Relaxed structures: Fm-3m Ag(111) on P-3m1 BaMg2Bi2(0001)

3 cells of Ag(111) on 1 of BaMg2Bi2(0001), with [11-2] along [11-20]; the film is strained by −2.8% and −2.8% in the plane and +2.4% along its normal. The learned potential PET-MAD placed the film on the substrate, for up to three pairs of terminations. DFT then relaxed up to 6 Å on each side of the interface, with the rest of the substrate held and the rest of the film rigid, and the same atoms of each slab alone.

The interface (Ag15Ba3Bi6Mg6), relaxed in r2SCAN+rVV10:
30
Lattice="4.8605 0 0 -2.4302 4.2093 0 0 0 48" pbc="T T F"
Mg 2.427 1.406 6.904
Bi -0.001 2.807 7.456
Ba 0.003 0.004 9.757
Bi 2.43 1.403 11.96
Mg 0 2.806 12.891
Mg 2.43 1.403 14.906
Bi 0 2.806 15.838
Ba 0 0 18.023
Bi 2.43 1.403 20.208
Mg 0 2.806 21.139
Mg 2.43 1.403 23.154
Bi 0 2.806 24.086
Ba 2.425 4.202 26.244
Bi 2.424 1.383 28.485
Mg -0.006 2.785 29.202
Ag 0.837 1.3 31.467
Ag 3.25 2.698 31.492
Ag 0.825 4.113 31.518
Ag 2.458 1.321 33.927
Ag 0.029 2.723 33.88
Ag 2.467 4.128 33.88
Ag -0.768 1.339 36.295
Ag 1.662 2.742 36.295
Ag -0.768 4.145 36.295
Ag 0.853 1.335 38.699
Ag -1.577 2.738 38.699
Ag 0.853 4.141 38.699
Ag 2.473 1.337 41.118
Ag 0.043 2.74 41.118
Ag -2.387 4.144 41.118

The strained slab of Fm-3m Ag(111) alone (Ag15), relaxed in r2SCAN+rVV10:
15
Lattice="4.8605 0 0 -2.4302 4.2093 0 0 0 23.04" pbc="T T F"
Ag 0.824 1.302 6.696
Ag 3.258 2.706 6.696
Ag 0.827 4.108 6.697
Ag 2.452 1.306 9.121
Ag 0.02 2.709 9.123
Ag 2.45 4.112 9.122
Ag 4.077 1.309 11.521
Ag 1.647 2.712 11.521
Ag -0.783 4.116 11.521
Ag 0.838 1.305 13.925
Ag 3.268 2.708 13.925
Ag 0.838 4.111 13.925
Ag 2.458 1.308 16.344
Ag 0.028 2.711 16.344
Ag 2.458 4.114 16.344
